Relaxed structures from a DFT study of these cases:
- bis(cyclopentadienyl)dihydridomolybdenum adsorbed on a full inhibitor layer of acetylacetone (enol) (bound by Hacac → C5H7O2* + ½ H2; 3.4 per nm²) on bare TiN(100)
- the reaction MoCp2H2 → MoH2(C5H5)* + C5H5* (MoCp2H2 = bis(cyclopentadienyl)dihydridomolybdenum) at a full inhibitor layer of acetylacetone (enol) (bound by Hacac → C5H7O2* + ½ H2; 3.4 per nm²) on bare TiN(100)
- the reaction [C5H7O2]* + MoCp2H2 → H* + [C5H7O2]MoH(C5H5)2* (MoCp2H2 = bis(cyclopentadienyl)dihydridomolybdenum) at a full inhibitor layer of acetylacetone (enol) (bound by Hacac → C5H7O2* + ½ H2; 3.4 per nm²) on bare TiN(100)
- bis(cyclopentadienyl)dihydridomolybdenum adsorbed on a full inhibitor layer of acetylacetone (enol) (bound by Hacac → C5H7O2* + ½ H2; 3.4 per nm²), less one molecule per cell, on bare TiN(100)
- the reaction [C5H7O2]* + MoCp2H2 → H* + [C5H7O2]MoH(C5H5)2* (MoCp2H2 = bis(cyclopentadienyl)dihydridomolybdenum) at a full inhibitor layer of acetylacetone (enol) (bound by Hacac → C5H7O2* + ½ H2; 3.4 per nm²), less one molecule per cell, on bare TiN(100)
- the reaction MoCp2H2 → MoH2(C5H5)* + C5H5* (MoCp2H2 = bis(cyclopentadienyl)dihydridomolybdenum) at a full inhibitor layer of acetylacetone (enol) (bound by Hacac → C5H7O2* + ½ H2; 3.4 per nm²), less one molecule per cell, on bare TiN(100)

They can include metastable forms and reference structures, such as a clean host or a free molecule. Learned potentials proposed many of the starting structures, and made any amorphous part.

A slab (C40H54MoN80O12Ti80), relaxed in r2SCAN+rVV10 with the first 80 atoms held:
267
Lattice="13.3585 0 0 0 13.3585 0 0 0 30" pbc="T T F"
N 0 0 6
N 6.679 0 6
Ti 4.676 0.668 6
Ti 11.355 0.668 6
N 2.672 1.336 6
N 9.351 1.336 6
Ti 0.668 2.004 6
Ti 7.347 2.004 6
N 5.343 2.672 6
N 12.023 2.672 6
Ti 3.34 3.34 6
Ti 10.019 3.34 6
N 1.336 4.008 6
N 8.015 4.008 6
Ti 6.011 4.676 6
Ti 12.691 4.676 6
N 4.008 5.343 6
N 10.687 5.343 6
Ti 2.004 6.011 6
Ti 8.683 6.011 6
N 0 6.679 6
N 6.679 6.679 6
Ti 4.676 7.347 6
Ti 11.355 7.347 6
N 2.672 8.015 6
N 9.351 8.015 6
Ti 0.668 8.683 6
Ti 7.347 8.683 6
N 5.343 9.351 6
N 12.023 9.351 6
Ti 3.34 10.019 6
Ti 10.019 10.019 6
N 1.336 10.687 6
N 8.015 10.687 6
Ti 6.011 11.355 6
Ti 12.691 11.355 6
N 4.008 12.023 6
N 10.687 12.023 6
Ti 2.004 12.691 6
Ti 8.683 12.691 6
Ti 0 0 8.112
Ti 6.679 0 8.112
N 4.676 0.668 8.112
N 11.355 0.668 8.112
Ti 2.672 1.336 8.112
Ti 9.351 1.336 8.112
N 0.668 2.004 8.112
N 7.347 2.004 8.112
Ti 5.343 2.672 8.112
Ti 12.023 2.672 8.112
N 3.34 3.34 8.112
N 10.019 3.34 8.112
Ti 1.336 4.008 8.112
Ti 8.015 4.008 8.112
N 6.011 4.676 8.112
N 12.691 4.676 8.112
Ti 4.008 5.343 8.112
Ti 10.687 5.343 8.112
N 2.004 6.011 8.112
N 8.683 6.011 8.112
Ti 0 6.679 8.112
Ti 6.679 6.679 8.112
N 4.676 7.347 8.112
N 11.355 7.347 8.112
Ti 2.672 8.015 8.112
Ti 9.351 8.015 8.112
N 0.668 8.683 8.112
N 7.347 8.683 8.112
Ti 5.343 9.351 8.112
Ti 12.023 9.351 8.112
N 3.34 10.019 8.112
N 10.019 10.019 8.112
Ti 1.336 10.687 8.112
Ti 8.015 10.687 8.112
N 6.011 11.355 8.112
N 12.691 11.355 8.112
Ti 4.008 12.023 8.112
Ti 10.687 12.023 8.112
N 2.004 12.691 8.112
N 8.683 12.691 8.112
N -0.001 0.003 10.242
N 6.678 0.002 10.24
Ti 4.64 0.657 10.215
Ti 11.321 0.657 10.215
Ti 0.698 2.008 10.232
Ti 7.379 2.007 10.229
N 5.343 2.672 10.237
N 12.023 2.672 10.235
Ti 3.305 3.34 10.23
Ti 9.987 3.339 10.227
Ti 6.046 4.687 10.22
Ti 12.727 4.685 10.221
N 4.008 5.342 10.243
N 10.688 5.342 10.241
Ti 1.981 6.019 10.229
Ti 8.66 6.021 10.228
Ti 4.67 7.353 10.234
Ti 11.349 7.353 10.232
Ti 0.694 8.666 10.224
Ti 7.373 8.665 10.225
N 5.342 9.351 10.242
N 12.022 9.351 10.242
Ti 3.312 10.034 10.224
Ti 9.99 10.033 10.223
Ti 6.014 11.349 10.231
Ti 12.694 11.35 10.232
Ti 2.025 12.68 10.226
Ti 8.706 12.679 10.223
N 2.672 1.333 10.26
N 9.352 1.332 10.258
N 1.335 4.01 10.27
N 8.014 4.011 10.266
N 6.671 6.684 10.261
N 13.351 6.685 10.26
N 2.677 8.015 10.264
N 9.356 8.015 10.264
N 1.329 10.687 10.262
N 8.008 10.686 10.261
N 4.014 12.017 10.26
N 10.694 12.016 10.258
Ti 5.348 2.67 12.204
Ti 12.026 2.671 12.206
Ti 4.007 5.352 12.219
Ti 10.687 5.354 12.217
Ti 5.342 9.352 12.222
Ti 12.021 9.352 12.221
Ti 6.682 13.35 12.216
Ti -0.001 13.351 12.222
N 4.703 0.673 12.309
N 11.381 0.671 12.305
N 3.354 3.346 12.344
N 10.033 3.346 12.335
N 5.986 4.668 12.324
N 12.665 4.67 12.324
N 2.017 6.007 12.309
N 8.698 6.008 12.306
N 4.672 7.348 12.328
N 11.35 7.349 12.326
N 0.654 8.692 12.297
N 7.332 8.69 12.3
N 3.352 10.016 12.295
N 10.03 10.015 12.292
N 6.014 11.357 12.327
N 12.693 11.357 12.327
N 1.989 12.694 12.303
N 8.668 12.694 12.302
Ti 2.663 1.341 12.391
Ti 9.344 1.34 12.388
N 0.65 1.992 12.36
N 7.331 1.991 12.359
Ti 1.33 4.012 12.432
Ti 8.017 4.012 12.418
Ti 0.003 6.677 12.408
Ti 6.683 6.675 12.412
Ti 2.671 8.021 12.43
Ti 9.35 8.023 12.432
Ti 1.329 10.684 12.424
Ti 8.006 10.684 12.421
Ti 4.002 12.031 12.401
Ti 10.679 12.028 12.397
O 2.918 1.168 14.372
O 9.628 1.154 14.366
O 1.185 4.087 14.423
O 7.888 4.104 14.398
O 6.64 6.691 14.379
O 13.318 6.707 14.366
O 2.664 8.056 14.38
O 9.341 8.065 14.383
O 1.388 10.661 14.372
O 8.064 10.671 14.369
O 10.783 11.917 14.394
O 4.104 11.952 14.396
H 11.778 3.132 14.74
H 4.974 3.184 14.9
C 3.832 1.404 15.223
C 10.597 1.393 15.157
H 10.113 3.484 15.192
H 3.288 3.475 15.283
C 10.956 2.828 15.407
C 4.139 2.842 15.527
C 7.303 4.039 15.527
C 4.561 12.392 15.495
C 11.273 12.374 15.472
H 6.949 1.941 15.587
C 0.636 4.077 15.572
C 6.422 6.389 15.589
C 13.091 6.422 15.579
C 2.571 8.241 15.632
C 9.241 8.253 15.635
C 1.708 10.607 15.6
C 8.387 10.623 15.595
H 0.645 1.947 15.728
C 11.326 0.381 15.799
C 4.557 0.39 15.868
H 11.867 8.139 15.927
H 5.812 10.718 15.929
H 3.595 6.402 16.035
H 5.216 8.11 15.973
H 12.494 10.69 15.953
H 0.75 12.486 15.951
H 7.42 12.497 15.953
C 6.632 5.108 16.135
C 13.311 5.157 16.147
H 10.275 6.421 16.061
C 7.386 2.712 16.229
C 2.2 9.455 16.232
C 8.871 9.469 16.232
H 9.127 12.491 16.326
H 8.429 2.429 16.362
C 0.789 2.813 16.378
H 11.326 2.987 16.418
C 12.637 7.562 16.443
C 11.77 11.345 16.442
C 5.085 11.353 16.44
C 1.524 11.866 16.402
C 8.215 11.892 16.387
H 2.443 12.456 16.387
C 2.854 7.05 16.506
C 9.517 7.063 16.512
C 5.98 7.516 16.477
H 11.941 0.671 16.643
H 4.463 2.99 16.557
H 1.943 6.457 16.617
H 8.609 6.461 16.598
H 0.126 8.238 16.594
H 6.832 8.182 16.64
H 5.136 0.665 16.741
H 4.25 10.702 16.716
H 10.923 10.714 16.72
H 1.807 2.741 16.771
H 6.876 2.714 17.193
H 0.096 2.778 17.218
H 6.287 4.953 17.15
H 12.98 5.023 17.17
H 2.281 9.498 17.312
H 8.951 9.514 17.312
H 5.524 11.781 17.338
H 12.207 11.786 17.336
H 5.613 7.171 17.442
H 12.272 7.233 17.414
H 1.278 11.653 17.443
H 8.008 11.693 17.439
H 3.19 7.342 17.5
H 9.823 7.357 17.517
H 8.935 4.325 17.972
H 9.266 1.666 18.421
C 9.758 3.854 18.486
C 9.942 2.451 18.721
C 10.917 4.511 18.98
H 11.086 5.575 18.968
C 11.207 2.256 19.368
C 11.798 3.542 19.517
H 11.653 1.315 19.644
H 12.748 3.747 19.982
H 7.73 1.349 20.416
H 6.825 3.895 20.638
Mo 9.796 3.43 20.717
H 9.797 5.096 20.961
C 8.062 2.08 21.136
C 7.581 3.426 21.247
H 11.089 3.682 21.764
C 9.026 1.854 22.171
H 9.546 0.934 22.38
C 8.242 4.014 22.36
H 8.114 5.026 22.703
C 9.121 3.058 22.921
H 9.774 3.224 23.761

A slab (C40H54MoN80O12Ti80), relaxed in r2SCAN+rVV10 with the first 80 atoms held:
267
Lattice="13.3585 0 0 0 13.3585 0 0 0 30" pbc="T T F"
N 0 0 6
N 6.679 0 6
Ti 4.676 0.668 6
Ti 11.355 0.668 6
N 2.672 1.336 6
N 9.351 1.336 6
Ti 0.668 2.004 6
Ti 7.347 2.004 6
N 5.343 2.672 6
N 12.023 2.672 6
Ti 3.34 3.34 6
Ti 10.019 3.34 6
N 1.336 4.008 6
N 8.015 4.008 6
Ti 6.011 4.676 6
Ti 12.691 4.676 6
N 4.008 5.343 6
N 10.687 5.343 6
Ti 2.004 6.011 6
Ti 8.683 6.011 6
N 0 6.679 6
N 6.679 6.679 6
Ti 4.676 7.347 6
Ti 11.355 7.347 6
N 2.672 8.015 6
N 9.351 8.015 6
Ti 0.668 8.683 6
Ti 7.347 8.683 6
N 5.343 9.351 6
N 12.023 9.351 6
Ti 3.34 10.019 6
Ti 10.019 10.019 6
N 1.336 10.687 6
N 8.015 10.687 6
Ti 6.011 11.355 6
Ti 12.691 11.355 6
N 4.008 12.023 6
N 10.687 12.023 6
Ti 2.004 12.691 6
Ti 8.683 12.691 6
Ti 0 0 8.112
Ti 6.679 0 8.112
N 4.676 0.668 8.112
N 11.355 0.668 8.112
Ti 2.672 1.336 8.112
Ti 9.351 1.336 8.112
N 0.668 2.004 8.112
N 7.347 2.004 8.112
Ti 5.343 2.672 8.112
Ti 12.023 2.672 8.112
N 3.34 3.34 8.112
N 10.019 3.34 8.112
Ti 1.336 4.008 8.112
Ti 8.015 4.008 8.112
N 6.011 4.676 8.112
N 12.691 4.676 8.112
Ti 4.008 5.343 8.112
Ti 10.687 5.343 8.112
N 2.004 6.011 8.112
N 8.683 6.011 8.112
Ti 0 6.679 8.112
Ti 6.679 6.679 8.112
N 4.676 7.347 8.112
N 11.355 7.347 8.112
Ti 2.672 8.015 8.112
Ti 9.351 8.015 8.112
N 0.668 8.683 8.112
N 7.347 8.683 8.112
Ti 5.343 9.351 8.112
Ti 12.023 9.351 8.112
N 3.34 10.019 8.112
N 10.019 10.019 8.112
Ti 1.336 10.687 8.112
Ti 8.015 10.687 8.112
N 6.011 11.355 8.112
N 12.691 11.355 8.112
Ti 4.008 12.023 8.112
Ti 10.687 12.023 8.112
N 2.004 12.691 8.112
N 8.683 12.691 8.112
N -0.001 0.003 10.241
N 6.678 0.003 10.24
Ti 4.64 0.658 10.216
Ti 11.321 0.657 10.215
Ti 0.7 2.009 10.232
Ti 7.378 2.009 10.231
N 5.344 2.672 10.237
N 12.023 2.672 10.236
Ti 3.306 3.339 10.23
Ti 9.986 3.339 10.229
Ti 6.048 4.686 10.221
Ti 12.727 4.686 10.221
N 4.009 5.341 10.242
N 10.688 5.342 10.241
Ti 1.98 6.019 10.229
Ti 8.66 6.02 10.228
Ti 4.67 7.352 10.232
Ti 11.349 7.353 10.232
Ti 0.695 8.666 10.225
Ti 7.373 8.666 10.224
N 5.342 9.351 10.241
N 12.022 9.351 10.241
Ti 3.311 10.034 10.223
Ti 9.99 10.033 10.221
Ti 6.014 11.35 10.23
Ti 12.695 11.35 10.231
Ti 2.026 12.68 10.225
Ti 8.705 12.68 10.224
N 2.672 1.333 10.26
N 9.351 1.333 10.259
N 1.335 4.01 10.269
N 8.015 4.01 10.269
N 6.672 6.685 10.261
N 13.351 6.685 10.261
N 2.677 8.015 10.263
N 9.356 8.015 10.262
N 1.329 10.686 10.261
N 8.008 10.687 10.26
N 4.015 12.017 10.258
N 10.694 12.016 10.255
Ti 5.349 2.67 12.207
Ti 12.027 2.67 12.206
Ti 4.007 5.351 12.218
Ti 10.687 5.353 12.217
Ti 5.342 9.352 12.221
Ti 12.021 9.352 12.221
Ti 0.002 13.351 12.22
Ti 6.681 13.351 12.219
N 4.702 0.672 12.307
N 11.381 0.67 12.303
N 3.355 3.346 12.344
N 10.034 3.345 12.343
N 5.987 4.669 12.326
N 12.665 4.67 12.325
N 2.017 6.007 12.309
N 8.697 6.009 12.307
N 4.672 7.348 12.326
N 11.35 7.349 12.325
N 0.654 8.691 12.298
N 7.332 8.692 12.297
N 3.352 10.015 12.293
N 10.03 10.016 12.288
N 6.014 11.357 12.325
N 12.695 11.357 12.325
N 1.989 12.694 12.304
N 8.668 12.694 12.302
Ti 2.665 1.341 12.391
Ti 9.344 1.339 12.387
N 0.651 1.991 12.363
N 7.331 1.992 12.363
Ti 1.332 4.013 12.427
Ti 8.015 4.012 12.426
Ti 0.002 6.677 12.41
Ti 6.682 6.677 12.411
Ti 2.671 8.02 12.429
Ti 9.349 8.024 12.427
Ti 1.329 10.683 12.425
Ti 8.006 10.685 12.421
Ti 4 12.029 12.397
Ti 10.679 12.028 12.39
O 9.627 1.145 14.373
O 2.932 1.165 14.378
O 1.196 4.095 14.423
O 7.887 4.106 14.417
O 6.641 6.708 14.376
O 13.313 6.708 14.374
O 2.665 8.054 14.377
O 9.336 8.081 14.372
O 1.393 10.661 14.375
O 8.062 10.68 14.369
O 4.101 11.934 14.393
O 10.788 11.898 14.388
H 11.752 3.159 14.821
H 5.07 3.156 14.914
C 3.877 1.399 15.195
C 10.6 1.378 15.159
H 3.364 3.48 15.214
H 10.07 3.453 15.248
C 4.195 2.836 15.497
C 10.925 2.813 15.458
C 4.594 12.384 15.472
C 11.296 12.358 15.455
C 0.647 4.078 15.571
C 7.332 4.075 15.562
C 6.422 6.416 15.588
C 13.089 6.418 15.585
C 2.576 8.237 15.63
C 9.247 8.266 15.624
C 1.724 10.607 15.599
C 8.396 10.633 15.593
H 0.716 1.948 15.719
H 7.501 1.949 15.679
C 4.621 0.387 15.82
C 11.358 0.369 15.77
H 11.895 8.153 15.949
H 5.846 10.713 15.91
H 12.526 10.684 15.947
H 0.799 12.504 15.943
H 3.612 6.406 16.035
H 10.289 6.442 16.021
H 5.208 8.138 15.955
H 7.456 12.522 15.955
C 6.643 5.147 16.148
C 13.308 5.149 16.148
C 2.213 9.452 16.231
C 8.884 9.48 16.227
H 9.164 12.481 16.33
C 0.824 2.814 16.374
C 7.499 2.807 16.354
C 5.119 11.349 16.42
C 11.797 11.337 16.43
C 1.552 11.866 16.405
C 8.241 11.9 16.386
H 2.484 12.437 16.413
H 11.276 2.939 16.482
H 4.471 2.987 16.541
C 2.858 7.043 16.5
C 9.536 7.076 16.492
C 5.975 7.55 16.463
C 12.645 7.55 16.464
H 11.99 0.657 16.602
H 1.951 6.44 16.592
H 8.631 6.469 16.59
H 0.145 8.205 16.64
H 6.826 8.22 16.62
H 5.233 0.67 16.669
H 4.285 10.699 16.699
H 10.951 10.702 16.708
H 1.836 2.775 16.784
H 8.46 2.823 16.877
H 6.732 2.7 17.121
H 0.118 2.753 17.202
H 6.316 5.004 17.171
H 12.986 5.019 17.174
H 2.3 9.497 17.31
H 8.975 9.526 17.306
H 5.561 11.779 17.316
H 12.225 11.783 17.326
H 5.608 7.214 17.431
H 12.259 7.209 17.424
H 1.283 11.651 17.439
H 8.035 11.703 17.439
H 3.176 7.331 17.501
H 9.861 7.359 17.492
H 10.129 4.502 17.598
H 9.612 1.008 17.732
C 10.181 4.563 18.673
C 9.638 1.018 18.81
H 12.208 3.741 19.173
H 8.241 5.519 19.198
H 11.819 1.212 19.279
H 7.5 0.749 19.372
C 11.28 4.178 19.509
C 9.197 5.138 19.521
C 10.806 1.111 19.634
H 7.964 3.129 19.563
C 8.529 0.84 19.679
Mo 9.544 2.901 20.095
C 10.959 4.508 20.867
C 9.669 5.106 20.854
C 8.996 0.828 21.016
C 10.407 1.002 21.007
H 8.658 3.094 21.511
H 11.591 4.381 21.73
H 9.132 5.456 21.72
H 8.382 0.726 21.895
H 11.052 0.997 21.87

A slab (C30H42N80O12Ti80), relaxed in r2SCAN+rVV10 with the first 80 atoms held:
244
Lattice="13.3585 0 0 0 13.3585 0 0 0 25" pbc="T T F"
N 0 0 6
N 6.679 0 6
Ti 4.676 0.668 6
Ti 11.355 0.668 6
N 2.672 1.336 6
N 9.351 1.336 6
Ti 0.668 2.004 6
Ti 7.347 2.004 6
N 5.343 2.672 6
N 12.023 2.672 6
Ti 3.34 3.34 6
Ti 10.019 3.34 6
N 1.336 4.008 6
N 8.015 4.008 6
Ti 6.011 4.676 6
Ti 12.691 4.676 6
N 4.008 5.343 6
N 10.687 5.343 6
Ti 2.004 6.011 6
Ti 8.683 6.011 6
N 0 6.679 6
N 6.679 6.679 6
Ti 4.676 7.347 6
Ti 11.355 7.347 6
N 2.672 8.015 6
N 9.351 8.015 6
Ti 0.668 8.683 6
Ti 7.347 8.683 6
N 5.343 9.351 6
N 12.023 9.351 6
Ti 3.34 10.019 6
Ti 10.019 10.019 6
N 1.336 10.687 6
N 8.015 10.687 6
Ti 6.011 11.355 6
Ti 12.691 11.355 6
N 4.008 12.023 6
N 10.687 12.023 6
Ti 2.004 12.691 6
Ti 8.683 12.691 6
Ti 0 0 8.112
Ti 6.679 0 8.112
N 4.676 0.668 8.112
N 11.355 0.668 8.112
Ti 2.672 1.336 8.112
Ti 9.351 1.336 8.112
N 0.668 2.004 8.112
N 7.347 2.004 8.112
Ti 5.343 2.672 8.112
Ti 12.023 2.672 8.112
N 3.34 3.34 8.112
N 10.019 3.34 8.112
Ti 1.336 4.008 8.112
Ti 8.015 4.008 8.112
N 6.011 4.676 8.112
N 12.691 4.676 8.112
Ti 4.008 5.343 8.112
Ti 10.687 5.343 8.112
N 2.004 6.011 8.112
N 8.683 6.011 8.112
Ti 0 6.679 8.112
Ti 6.679 6.679 8.112
N 4.676 7.347 8.112
N 11.355 7.347 8.112
Ti 2.672 8.015 8.112
Ti 9.351 8.015 8.112
N 0.668 8.683 8.112
N 7.347 8.683 8.112
Ti 5.343 9.351 8.112
Ti 12.023 9.351 8.112
N 3.34 10.019 8.112
N 10.019 10.019 8.112
Ti 1.336 10.687 8.112
Ti 8.015 10.687 8.112
N 6.011 11.355 8.112
N 12.691 11.355 8.112
Ti 4.008 12.023 8.112
Ti 10.687 12.023 8.112
N 2.004 12.691 8.112
N 8.683 12.691 8.112
N -0.001 0.003 10.241
N 6.678 0.003 10.24
Ti 4.641 0.658 10.216
Ti 11.321 0.658 10.215
Ti 0.699 2.008 10.232
Ti 7.378 2.008 10.231
N 5.344 2.672 10.236
N 12.023 2.672 10.236
Ti 3.307 3.339 10.229
Ti 9.986 3.339 10.229
Ti 6.047 4.685 10.221
Ti 12.726 4.685 10.221
N 4.009 5.342 10.241
N 10.688 5.341 10.241
Ti 1.981 6.019 10.228
Ti 8.661 6.019 10.228
Ti 4.669 7.353 10.232
Ti 11.349 7.353 10.232
Ti 0.694 8.666 10.224
Ti 7.374 8.666 10.224
N 5.343 9.351 10.241
N 12.022 9.351 10.241
Ti 3.312 10.034 10.223
Ti 9.991 10.034 10.223
Ti 6.015 11.35 10.231
Ti 12.694 11.35 10.232
Ti 2.025 12.681 10.225
Ti 8.705 12.68 10.225
N 2.672 1.333 10.26
N 9.351 1.333 10.26
N 1.335 4.01 10.269
N 8.015 4.01 10.269
N 6.672 6.684 10.26
N 13.351 6.684 10.26
N 2.677 8.015 10.263
N 9.356 8.015 10.263
N 1.329 10.686 10.261
N 8.008 10.686 10.261
N 4.015 12.017 10.258
N 10.694 12.017 10.258
Ti 5.349 2.67 12.206
Ti 12.028 2.67 12.207
Ti 4.007 5.352 12.217
Ti 10.687 5.351 12.217
Ti 5.342 9.352 12.22
Ti 12.022 9.352 12.22
Ti 0.003 13.351 12.22
Ti 6.682 13.35 12.219
N 4.702 0.672 12.307
N 11.381 0.672 12.307
N 3.355 3.346 12.343
N 10.034 3.346 12.342
N 5.987 4.669 12.325
N 12.666 4.669 12.325
N 2.018 6.008 12.307
N 8.697 6.007 12.307
N 4.672 7.348 12.325
N 11.351 7.349 12.325
N 0.654 8.691 12.297
N 7.334 8.691 12.298
N 3.352 10.015 12.292
N 10.031 10.015 12.292
N 6.015 11.357 12.326
N 12.693 11.357 12.327
N 1.989 12.694 12.303
N 8.668 12.694 12.303
Ti 2.665 1.342 12.391
Ti 9.343 1.342 12.39
N 0.651 1.992 12.363
N 7.33 1.992 12.362
Ti 1.333 4.013 12.428
Ti 8.012 4.012 12.428
Ti 0.004 6.677 12.406
Ti 6.683 6.677 12.406
Ti 2.671 8.021 12.428
Ti 9.351 8.021 12.428
Ti 1.329 10.683 12.422
Ti 8.008 10.683 12.423
Ti 4 12.029 12.396
Ti 10.679 12.03 12.397
O 2.933 1.164 14.376
O 9.611 1.164 14.375
O 1.199 4.097 14.421
O 7.876 4.095 14.419
O 6.641 6.703 14.368
O 13.319 6.704 14.369
O 2.665 8.057 14.378
O 9.344 8.06 14.379
O 1.39 10.663 14.371
O 8.07 10.663 14.371
O 4.1 11.931 14.391
O 10.778 11.934 14.392
H 11.757 3.15 14.861
H 5.063 3.151 14.874
C 3.879 1.395 15.195
C 10.562 1.399 15.186
H 3.372 3.479 15.231
H 10.063 3.485 15.201
C 4.208 2.831 15.487
C 10.896 2.837 15.468
C 4.585 12.378 15.474
C 11.267 12.383 15.472
C 0.649 4.078 15.569
C 7.327 4.075 15.567
C 6.417 6.417 15.58
C 13.097 6.419 15.582
C 2.574 8.243 15.63
C 9.253 8.246 15.631
C 1.718 10.612 15.596
C 8.398 10.615 15.596
H 0.607 1.948 15.712
H 7.272 1.946 15.714
C 4.615 0.381 15.825
C 11.3 0.387 15.817
H 5.202 8.138 15.936
H 11.875 8.136 15.941
H 5.83 10.703 15.917
H 12.505 10.704 15.921
H 7.449 12.5 15.941
H 3.604 6.41 16.038
H 10.283 6.413 16.04
H 0.77 12.496 15.951
C 6.637 5.149 16.146
C 13.318 5.152 16.148
C 2.207 9.458 16.23
C 8.887 9.462 16.23
C 0.807 2.806 16.36
C 7.486 2.802 16.358
C 5.969 7.555 16.449
C 5.102 11.34 16.424
C 11.783 11.349 16.426
C 1.545 11.874 16.397
C 8.221 11.878 16.394
H 2.466 12.461 16.373
H 9.143 12.463 16.377
H 4.52 2.98 16.521
H 11.202 2.993 16.503
C 2.856 7.052 16.504
C 9.534 7.054 16.505
C 12.649 7.558 16.45
H 1.947 6.454 16.606
H 8.625 6.456 16.607
H 0.139 8.234 16.593
H 6.82 8.227 16.6
H 5.223 0.66 16.677
H 11.913 0.67 16.665
H 1.841 2.702 16.697
H 8.523 2.69 16.682
H 4.265 10.693 16.697
H 10.943 10.709 16.708
H 0.155 2.779 17.232
H 6.843 2.78 17.237
H 6.311 5.017 17.171
H 12.995 5.02 17.173
H 2.292 9.504 17.309
H 8.972 9.508 17.31
H 5.54 11.768 17.323
H 12.227 11.782 17.32
H 5.603 7.226 17.419
H 12.291 7.229 17.423
H 1.307 11.664 17.44
H 7.974 11.67 17.436
H 3.182 7.345 17.502
H 9.86 7.346 17.504
